Relaxed surfaces of Co4GaGe3 (R3)

Miller indices refer to the conventional cell with roughly a = 6.5 Å, c = 8.1 Å. A slab's termination, or an adsorbate's site, needn't be the most stable one. Unless it was free, the lattice is the bulk crystal's, which may come from another functional.

A (11-20) slab (12 Co, 3 Ga and 9 Ge atoms, net moment 6.3 μB), relaxed in RPBE with the first 12 atoms held:
24
Lattice="4.6763 0 0 0.0937 6.6456 0 0 0 23.4217" pbc="T T F"
Ge 2.375 0.45 5.743
Ga 3.474 4.523 6.262
Co 0.093 6.63 6.457
Co 1.14 4.161 7.172
Co 3.328 2.287 7.254
Ge 0.937 1.859 7.76
Co 2.367 6.455 8.082
Ge 0.144 5.762 8.623
Ge 2.51 4.035 9.05
Ga 3.293 1.331 9.653
Co 0.048 3.324 9.653
Co 1.047 0.71 10.426
Co 3.452 5.677 10.587
Co 2.371 3.152 11.303
Ge 0.996 5.091 11.366
Ge 0.123 2.411 11.891
Ge 2.455 0.689 12.308
Co 4.674 0.012 12.89
Ga 3.319 4.612 13.226
Co 1.03 4.099 13.689
Co 3.44 2.257 13.806
Co 2.416 6.552 14.51
Ge 1.072 1.932 14.657
Ge 0.119 5.94 15.191

A (11-20) slab (12 Co, 3 Ga and 9 Ge atoms, net moment 6.3 μB), relaxed in RPBE with the first 13 atoms held:
24
Lattice="4.6763 0 0 0.0937 6.6456 0 0 0 23.4217" pbc="T T F"
Ge 0.104 5.936 5.748
Ge 1.065 1.933 6.283
Co 2.402 6.544 6.426
Co 3.432 2.264 7.131
Co 1.022 4.102 7.255
Ga 3.312 4.612 7.724
Co 4.662 0.009 8.05
Ge 2.448 0.693 8.618
Ge 0.106 2.404 9.05
Co 2.333 3.144 9.632
Ge 1.002 5.117 9.593
Co 3.467 5.686 10.388
Co 1.047 0.71 10.496
Ga 3.283 1.361 11.299
Co 0.079 3.299 11.292
Ge 2.535 4.022 11.884
Ge 0.156 5.768 12.295
Co 2.378 6.452 12.844
Ge 0.95 1.858 13.193
Co 3.339 2.282 13.69
Co 1.155 4.167 13.757
Co 0.108 6.62 14.472
Ga 3.491 4.518 14.671
Ge 2.39 0.434 15.189

A (11-20) slab with H added as an adsorbate (24 Co, 6 Ga, 18 Ge and 1 H atoms, net moment 11.5 μB), relaxed in RPBE with the first 26 atoms held:
49
Lattice="-4.5826 6.6456 0 -4.7699 -6.6456 0 0 0 23.4217" pbc="T T F"
Ge -4.666 -0.71 5.748
Ge -4.572 5.936 5.748
Ge -3.705 -4.712 6.283
Ge -3.612 1.933 6.283
Co -7.045 -0.102 6.426
Co -2.368 -0.102 6.426
Co -6.014 -4.381 7.131
Co -5.921 2.264 7.131
Co -3.748 -2.544 7.255
Co -3.654 4.102 7.255
Ga -6.134 -2.033 7.724
Ga -6.04 4.612 7.724
Co -4.69 0.009 8.05
Co -0.014 0.009 8.05
Ge -6.905 0.693 8.618
Ge -2.228 0.693 8.618
Ge -4.664 -4.242 9.05
Ge -4.57 2.404 9.05
Ge -3.768 -1.528 9.593
Co -7.019 3.144 9.632
Co -2.343 3.144 9.632
Ge -3.674 5.117 9.593
Co -5.979 -0.959 10.388
Co -1.303 -0.959 10.388
Co -8.305 0.71 10.496
Co -3.629 0.71 10.496
Co -4.683 -3.34 11.288
Ga -6.071 1.36 11.306
Ga -1.388 1.366 11.295
Co -4.603 3.297 11.289
Ge -6.919 -2.629 11.87
Ge -2.24 -2.626 11.893
Ge -4.606 -0.879 12.291
Ge -4.523 5.773 12.295
Co -2.371 -0.183 12.848
Co -7.059 -0.203 12.856
Ge -3.817 -4.79 13.203
Ge -3.731 1.835 13.203
Co -6.097 -4.323 13.662
Co -6 2.287 13.695
Co -3.56 4.151 13.731
Co -3.635 -2.467 13.776
Co -9.306 -0.052 14.476
Co -4.615 -0.097 14.495
Ga -6.056 -2.105 14.618
Ga -5.89 4.531 14.675
H -3.879 -1.439 15.106
Ge -6.913 0.527 15.192
Ge -2.197 0.597 15.183

A (11-20) slab with H added as an adsorbate (24 Co, 6 Ga, 18 Ge and 1 H atoms, net moment 12.1 μB), relaxed in RPBE with the first 24 atoms held:
49
Lattice="-4.5826 6.6456 0 -4.7699 -6.6456 0 0 0 23.4217" pbc="T T F"
Ge -6.977 0.45 5.743
Ge -2.301 0.45 5.743
Ga -5.973 -2.122 6.262
Ga -5.879 4.523 6.262
Co -4.677 -0.016 6.457
Co -4.583 6.63 6.457
Co -3.63 -2.485 7.172
Co -3.537 4.161 7.172
Co -6.119 -4.359 7.254
Co -6.025 2.287 7.254
Ge -3.832 -4.786 7.76
Ge -3.739 1.859 7.76
Co -7.079 -0.19 8.082
Co -2.403 -0.19 8.082
Ge -4.626 -0.883 8.623
Ge -4.532 5.762 8.623
Ge -6.936 -2.611 9.05
Ge -2.26 -2.611 9.05
Co -4.722 -3.322 9.653
Ga -6.059 1.331 9.653
Ga -1.383 1.331 9.653
Co -4.629 3.324 9.653
Co -8.305 0.71 10.426
Co -3.629 0.71 10.426
Co -5.995 -0.964 10.584
Co -1.312 -0.968 10.588
Co -6.998 3.147 11.303
Co -2.308 3.153 11.299
Ge -3.782 -1.558 11.357
Ge -3.653 5.104 11.367
Ge -4.668 -4.24 11.874
Ge -4.542 2.409 11.893
Ge -6.893 0.713 12.305
Ge -2.246 0.692 12.344
Co -4.687 -0.015 12.881
Co -0.027 0.01 12.888
Ga -5.985 4.584 13.121
Ga -6.092 -2.015 13.304
Co -3.673 -2.528 13.716
Co -3.63 4.16 13.703
Co -5.98 -4.373 13.805
Co -5.85 2.226 13.83
Co -2.455 -0.182 14.538
Co -7.147 -0.069 14.485
Ge -3.719 -4.689 14.668
Ge -3.504 2.047 14.703
H -2.853 -1.71 14.949
Ge -4.631 5.929 15.185
Ge -4.884 -0.129 15.287

A (11-20) slab with H added as an adsorbate (24 Co, 6 Ga, 18 Ge and 1 H atoms, net moment 12.5 μB), relaxed in RPBE with the first 24 atoms held:
49
Lattice="-4.5826 6.6456 0 -4.7699 -6.6456 0 0 0 23.4217" pbc="T T F"
Ge -6.977 0.45 5.743
Ge -2.301 0.45 5.743
Ga -5.973 -2.122 6.262
Ga -5.879 4.523 6.262
Co -4.677 -0.016 6.457
Co -4.583 6.63 6.457
Co -3.63 -2.485 7.172
Co -3.537 4.161 7.172
Co -6.119 -4.359 7.254
Co -6.025 2.287 7.254
Ge -3.832 -4.786 7.76
Ge -3.739 1.859 7.76
Co -7.079 -0.19 8.082
Co -2.403 -0.19 8.082
Ge -4.626 -0.883 8.623
Ge -4.532 5.762 8.623
Ge -6.936 -2.611 9.05
Ge -2.26 -2.611 9.05
Co -4.722 -3.322 9.653
Ga -6.059 1.331 9.653
Ga -1.383 1.331 9.653
Co -4.629 3.324 9.653
Co -8.305 0.71 10.426
Co -3.629 0.71 10.426
Co -5.994 -0.967 10.586
Co -1.314 -0.967 10.588
Co -2.306 3.15 11.297
Co -6.988 3.155 11.301
Ge -3.776 -1.555 11.359
Ge -3.679 5.094 11.366
Ge -4.653 -4.237 11.884
Ge -4.552 2.414 11.883
Ge -6.893 0.691 12.317
Ge -2.221 0.693 12.309
Co -4.767 -6.635 12.906
Co -4.676 0.009 12.896
Ga -6.136 -2.038 13.194
Ga -1.458 -2.027 13.215
Co -3.751 -2.601 13.677
Co -3.651 4.094 13.685
Co -6.009 -4.393 13.809
Co -5.905 2.27 13.788
Co -7.045 -0.126 14.542
Co -2.312 -0.059 14.535
Ge -3.687 -4.747 14.648
Ge -3.621 1.936 14.655
Ge -4.518 -0.835 15.131
Ge -4.543 5.898 15.201
H -6.078 -0.418 15.859

A (11-20) slab with S added as an adsorbate (24 Co, 6 Ga, 18 Ge and 1 S atoms, net moment 10.7 μB), relaxed in RPBE with the first 26 atoms held:
49
Lattice="-4.5826 6.6456 0 -4.7699 -6.6456 0 0 0 23.4217" pbc="T T F"
Ge -4.666 -0.71 5.748
Ge -4.572 5.936 5.748
Ge -3.705 -4.712 6.283
Ge -3.612 1.933 6.283
Co -7.045 -0.102 6.426
Co -2.368 -0.102 6.426
Co -6.014 -4.381 7.131
Co -5.921 2.264 7.131
Co -3.748 -2.544 7.255
Co -3.654 4.102 7.255
Ga -6.134 -2.033 7.724
Ga -6.04 4.612 7.724
Co -4.69 0.009 8.05
Co -0.014 0.009 8.05
Ge -6.905 0.693 8.618
Ge -2.228 0.693 8.618
Ge -4.664 -4.242 9.05
Ge -4.57 2.404 9.05
Ge -3.768 -1.528 9.593
Co -7.019 3.144 9.632
Co -2.343 3.144 9.632
Ge -3.674 5.117 9.593
Co -5.979 -0.959 10.388
Co -1.303 -0.959 10.388
Co -8.305 0.71 10.496
Co -3.629 0.71 10.496
Co -4.684 -3.356 11.272
Ga -1.365 1.342 11.297
Ga -6.084 1.361 11.314
Co -4.613 3.306 11.303
Ge -6.885 -2.631 11.904
Ge -2.259 -2.634 11.852
Ge -4.652 -0.893 12.326
Ge -4.487 5.731 12.256
Co -2.428 -0.205 12.834
Co -7.067 -0.159 12.917
Ge -3.692 1.887 13.079
Ge -3.804 -4.817 13.241
Co -6.1 -4.357 13.663
Co -3.618 -2.512 13.714
Co -5.939 2.263 13.788
Co -3.447 4.22 13.818
Co -0.169 -0.035 14.36
Co -4.612 0.031 14.504
Ga -5.937 4.545 14.597
Ga -5.787 -2.253 14.786
Ge -2.309 0.565 15.156
Ge -7.503 -0.431 15.386
S -5.869 1.271 15.723

A (11-20) slab with S added as an adsorbate (24 Co, 6 Ga, 18 Ge and 1 S atoms, net moment 10.9 μB), relaxed in RPBE with the first 26 atoms held:
49
Lattice="-4.5826 6.6456 0 -4.7699 -6.6456 0 0 0 23.4217" pbc="T T F"
Ge -4.666 -0.71 5.748
Ge -4.572 5.936 5.748
Ge -3.705 -4.712 6.283
Ge -3.612 1.933 6.283
Co -7.045 -0.102 6.426
Co -2.368 -0.102 6.426
Co -6.014 -4.381 7.131
Co -5.921 2.264 7.131
Co -3.748 -2.544 7.255
Co -3.654 4.102 7.255
Ga -6.134 -2.033 7.724
Ga -6.04 4.612 7.724
Co -4.69 0.009 8.05
Co -0.014 0.009 8.05
Ge -6.905 0.693 8.618
Ge -2.228 0.693 8.618
Ge -4.664 -4.242 9.05
Ge -4.57 2.404 9.05
Ge -3.768 -1.528 9.593
Co -7.019 3.144 9.632
Co -2.343 3.144 9.632
Ge -3.674 5.117 9.593
Co -5.979 -0.959 10.388
Co -1.303 -0.959 10.388
Co -8.305 0.71 10.496
Co -3.629 0.71 10.496
Co -4.674 -3.34 11.331
Ga -6.073 1.364 11.295
Ga -1.387 1.361 11.3
Co -4.607 3.303 11.267
Ge -6.923 -2.636 11.853
Ge -2.234 -2.62 11.914
Ge -4.617 -0.897 12.292
Ge -4.504 5.772 12.278
Co -7.045 -0.187 12.859
Co -2.386 -0.179 12.869
Ge -3.745 1.821 13.147
Ge -3.824 -4.756 13.203
Co -6.127 -4.338 13.693
Co -5.997 2.309 13.666
Co -3.556 4.125 13.696
Co -3.596 -2.409 13.871
Co -9.232 -0.067 14.452
Co -4.719 -0.083 14.486
Ga -6.127 -2.1 14.61
Ga -5.786 4.498 14.695
Ge -2.025 0.537 15.211
Ge -6.94 0.628 15.189
S -3.55 -1.307 15.856

A (11-20) slab with S added as an adsorbate (24 Co, 6 Ga, 18 Ge and 1 S atoms, net moment 11.5 μB), relaxed in RPBE with the first 26 atoms held:
49
Lattice="-4.5826 6.6456 0 -4.7699 -6.6456 0 0 0 23.4217" pbc="T T F"
Ge -4.666 -0.71 5.748
Ge -4.572 5.936 5.748
Ge -3.705 -4.712 6.283
Ge -3.612 1.933 6.283
Co -7.045 -0.102 6.426
Co -2.368 -0.102 6.426
Co -6.014 -4.381 7.131
Co -5.921 2.264 7.131
Co -3.748 -2.544 7.255
Co -3.654 4.102 7.255
Ga -6.134 -2.033 7.724
Ga -6.04 4.612 7.724
Co -4.69 0.009 8.05
Co -0.014 0.009 8.05
Ge -6.905 0.693 8.618
Ge -2.228 0.693 8.618
Ge -4.664 -4.242 9.05
Ge -4.57 2.404 9.05
Ge -3.768 -1.528 9.593
Co -7.019 3.144 9.632
Co -2.343 3.144 9.632
Ge -3.674 5.117 9.593
Co -5.979 -0.959 10.388
Co -1.303 -0.959 10.388
Co -8.305 0.71 10.496
Co -3.629 0.71 10.496
Co -4.682 -3.337 11.286
Ga -6.076 1.356 11.3
Ga -1.386 1.359 11.279
Co -4.608 3.307 11.263
Ge -6.912 -2.63 11.873
Ge -2.241 -2.625 11.893
Ge -4.651 -0.891 12.339
Ge -4.511 5.773 12.3
Co -7.045 -0.193 12.906
Co -2.387 -0.193 12.855
Ge -3.733 1.834 13.116
Ge -3.823 -4.781 13.151
Co -6.1 -4.303 13.622
Co -5.978 2.317 13.649
Co -3.573 4.129 13.71
Co -3.643 -2.473 13.803
Co -9.322 -0.008 14.471
Co -4.641 0.005 14.532
Ga -5.868 4.552 14.643
Ga -6.279 -2.112 14.794
Ge -6.956 0.724 15.193
Ge -2.178 0.66 15.151
S -4.233 -1.748 15.841

A (11-20) slab (24 Co, 6 Ga and 18 Ge atoms, net moment 12.7 μB), relaxed in RPBE with the first 26 atoms held:
48
Lattice="-4.5826 6.6456 0 -4.7699 -6.6456 0 0 0 23.4217" pbc="T T F"
Ge -4.666 -0.71 5.748
Ge -4.572 5.936 5.748
Ge -3.705 -4.712 6.283
Ge -3.612 1.933 6.283
Co -7.045 -0.102 6.426
Co -2.368 -0.102 6.426
Co -6.014 -4.381 7.131
Co -5.921 2.264 7.131
Co -3.748 -2.544 7.255
Co -3.654 4.102 7.255
Ga -6.134 -2.033 7.724
Ga -6.04 4.612 7.724
Co -4.69 0.009 8.05
Co -0.014 0.009 8.05
Ge -6.905 0.693 8.618
Ge -2.228 0.693 8.618
Ge -4.664 -4.242 9.05
Ge -4.57 2.404 9.05
Ge -3.768 -1.528 9.593
Co -7.019 3.144 9.632
Co -2.343 3.144 9.632
Ge -3.674 5.117 9.593
Co -5.979 -0.959 10.388
Co -1.303 -0.959 10.388
Co -8.305 0.71 10.496
Co -3.629 0.71 10.496
Co -4.688 -3.345 11.289
Ga -6.066 1.359 11.297
Ga -1.39 1.361 11.298
Co -4.597 3.299 11.294
Ge -6.909 -2.625 11.885
Ge -2.236 -2.624 11.883
Ge -4.615 -0.879 12.296
Ge -4.521 5.766 12.295
Co -7.068 -0.194 12.845
Co -2.392 -0.192 12.846
Ge -3.819 -4.788 13.191
Ge -3.722 1.861 13.191
Co -6.103 -4.356 13.687
Co -6.009 2.28 13.693
Co -3.615 -2.479 13.755
Co -3.521 4.168 13.759
Co -4.661 -0.02 14.476
Co -4.57 6.618 14.468
Ga -5.95 -2.129 14.672
Ga -5.87 4.524 14.667
Ge -6.972 0.424 15.19
Ge -2.28 0.452 15.188
